Relaxed structures: Ir(111) on SrHfO3(001) (orthorhombic perovskite structure)

The metal film is strained to fit the substrate, and the learned potential PET-MAD placed it. DFT then relaxed the substrate's upper half and the film's two nearest planes, with the rest of the film rigid.

The strained film alone (60 Ir atoms), relaxed in r2SCAN+rVV10:
60
Lattice="0 8.1393 0 -11.5621 0 0 0 0 30.2766" pbc="T T F"
Ir -6.407 0.483 18.092
Ir -1.758 1.034 18.102
Ir -8.646 1.716 18.12
Ir -4.078 2.133 18.097
Ir -11.079 2.509 18.07
Ir -6.41 3.198 18.09
Ir -1.758 3.749 18.104
Ir -8.651 4.428 18.118
Ir -4.073 4.852 18.106
Ir -11.083 5.223 18.073
Ir -6.413 5.908 18.087
Ir -1.758 6.46 18.101
Ir -8.647 7.147 18.118
Ir -4.073 7.56 18.104
Ir -11.083 7.935 18.077
Ir -7.928 0.283 20.305
Ir -3.315 0.789 20.282
Ir -10.264 1.288 20.26
Ir -5.624 1.881 20.276
Ir -1 2.413 20.287
Ir -7.928 2.997 20.304
Ir -3.317 3.5 20.282
Ir -10.264 4.005 20.264
Ir -5.626 4.595 20.277
Ir -1.001 5.126 20.293
Ir -7.931 5.711 20.302
Ir -3.316 6.215 20.283
Ir -10.264 6.716 20.254
Ir -5.624 7.307 20.275
Ir -1.001 7.84 20.295
Ir -9.482 0.013 22.462
Ir -4.857 0.556 22.462
Ir -0.233 1.098 22.462
Ir -7.17 1.641 22.462
Ir -2.545 2.183 22.462
Ir -9.482 2.726 22.462
Ir -4.857 3.269 22.462
Ir -0.233 3.811 22.462
Ir -7.17 4.354 22.462
Ir -2.545 4.896 22.462
Ir -9.482 5.439 22.462
Ir -4.857 5.982 22.462
Ir -0.233 6.524 22.462
Ir -7.17 7.067 22.462
Ir -2.545 7.61 22.462
Ir -6.399 0.375 24.675
Ir -1.774 0.917 24.675
Ir -8.711 1.46 24.675
Ir -4.087 2.003 24.675
Ir -11.024 2.545 24.675
Ir -6.399 3.088 24.675
Ir -1.774 3.63 24.675
Ir -8.711 4.173 24.675
Ir -4.087 4.716 24.675
Ir -11.024 5.258 24.675
Ir -6.399 5.801 24.675
Ir -1.774 6.343 24.675
Ir -8.711 6.886 24.675
Ir -4.087 7.429 24.675
Ir -11.024 7.971 24.675

The substrate's slab alone (16 Hf, 48 O and 16 Sr atoms), relaxed in r2SCAN+rVV10:
80
Lattice="0 8.1393 0 -11.5621 0 0 0 0 30.2766" pbc="T T F"
O -7.68 4.115 5.5
O -1.899 4.115 5.5
O -7.68 8.093 5.5
O -1.899 8.093 5.5
O -11.361 2.034 6.038
O -5.58 2.034 6.038
Sr -8.813 2.035 6.189
Sr -3.032 2.035 6.189
Sr -8.831 6.104 6.349
Sr -3.05 6.104 6.349
Hf -6.023 0.048 6.476
Hf -0.241 0.048 6.476
Hf -6.023 4.021 6.476
Hf -0.242 4.021 6.476
O -11.417 6.104 6.472
O -5.636 6.104 6.472
O -9.907 0.17 7.608
O -4.126 0.17 7.608
O -9.907 3.899 7.608
O -4.126 3.899 7.608
O -6.919 0.25 8.194
O -1.138 0.25 8.194
O -6.919 3.819 8.194
O -1.138 3.819 8.194
O -8.516 6.104 8.876
O -2.735 6.104 8.876
Sr -11.401 2.034 9.342
Sr -5.62 2.034 9.342
Hf -8.727 4.086 9.261
Hf -2.946 4.086 9.261
Sr -5.932 6.104 9.323
Sr -0.151 6.104 9.323
Hf -8.727 8.123 9.261
Hf -2.946 8.123 9.261
O -8.773 2.035 9.633
O -2.991 2.035 9.633
O -10.305 4.371 10.545
O -4.524 4.371 10.545
O -10.305 7.838 10.545
O -4.524 7.838 10.545
O -7.424 4.354 10.942
O -1.643 4.354 10.942
O -7.424 7.855 10.942
O -1.643 7.855 10.942
O -5.87 2.035 11.835
O -0.089 2.035 11.835
Sr -8.508 2.035 12.122
Sr -2.727 2.035 12.122
Sr -8.823 6.104 12.148
Sr -3.042 6.104 12.148
Hf -5.833 4.083 12.213
Hf -0.052 4.083 12.213
Hf -5.833 8.126 12.213
Hf -0.052 8.126 12.213
O -11.408 6.104 12.589
O -5.627 6.104 12.589
O -9.801 0.246 13.274
O -4.02 0.246 13.274
O -9.801 3.824 13.274
O -4.02 3.824 13.274
O -7.003 0.173 13.871
O -1.222 0.173 13.871
O -7.003 3.896 13.871
O -1.222 3.896 13.871
Hf -8.906 0.048 14.992
Hf -3.125 0.048 14.992
Hf -8.906 4.021 14.993
Hf -3.125 4.021 14.993
O -8.52 6.104 14.992
O -2.739 6.104 14.992
Sr -5.933 6.104 15.121
Sr -0.152 6.104 15.121
Sr -5.918 2.035 15.298
Sr -0.137 2.035 15.298
O -8.467 2.035 15.433
O -2.686 2.035 15.433
O -10.561 4.117 15.972
O -4.78 4.117 15.972
O -10.561 8.092 15.972
O -4.78 8.092 15.972

The strained film alone (60 Ir atoms), relaxed in r2SCAN+rVV10:
60
Lattice="0 8.1393 0 -11.5621 0 0 0 0 30.2766" pbc="T T F"
Ir -1.727 0.254 18.264
Ir -8.664 0.796 18.264
Ir -4.039 1.339 18.264
Ir -10.977 1.881 18.264
Ir -6.352 2.424 18.264
Ir -1.727 2.967 18.264
Ir -8.664 3.509 18.264
Ir -4.039 4.052 18.264
Ir -10.977 4.595 18.264
Ir -6.352 5.137 18.264
Ir -1.727 5.68 18.264
Ir -8.664 6.222 18.264
Ir -4.039 6.765 18.264
Ir -10.977 7.308 18.264
Ir -6.352 7.85 18.264
Ir -3.272 0.016 20.448
Ir -10.209 0.559 20.448
Ir -5.584 1.101 20.448
Ir -0.959 1.644 20.448
Ir -7.897 2.187 20.448
Ir -3.272 2.729 20.448
Ir -10.209 3.272 20.448
Ir -5.584 3.814 20.448
Ir -0.959 4.357 20.448
Ir -7.897 4.9 20.448
Ir -3.272 5.442 20.448
Ir -10.209 5.985 20.448
Ir -5.584 6.528 20.448
Ir -0.959 7.07 20.448
Ir -7.897 7.613 20.448
Ir -0.191 0.334 22.623
Ir -7.128 0.876 22.623
Ir -2.503 1.419 22.623
Ir -9.441 1.961 22.623
Ir -4.816 2.504 22.623
Ir -0.191 3.047 22.623
Ir -7.128 3.589 22.623
Ir -2.503 4.132 22.623
Ir -9.441 4.674 22.623
Ir -4.816 5.217 22.623
Ir -0.191 5.76 22.623
Ir -7.128 6.302 22.623
Ir -2.503 6.845 22.623
Ir -9.441 7.388 22.623
Ir -4.816 7.93 22.623
Ir -1.733 0.153 24.837
Ir -8.67 0.695 24.837
Ir -4.045 1.238 24.837
Ir -10.982 1.78 24.837
Ir -6.358 2.323 24.837
Ir -1.733 2.866 24.837
Ir -8.67 3.408 24.837
Ir -4.045 3.951 24.837
Ir -10.982 4.494 24.837
Ir -6.358 5.036 24.837
Ir -1.733 5.579 24.837
Ir -8.67 6.121 24.837
Ir -4.045 6.664 24.837
Ir -10.982 7.207 24.837
Ir -6.358 7.749 24.837
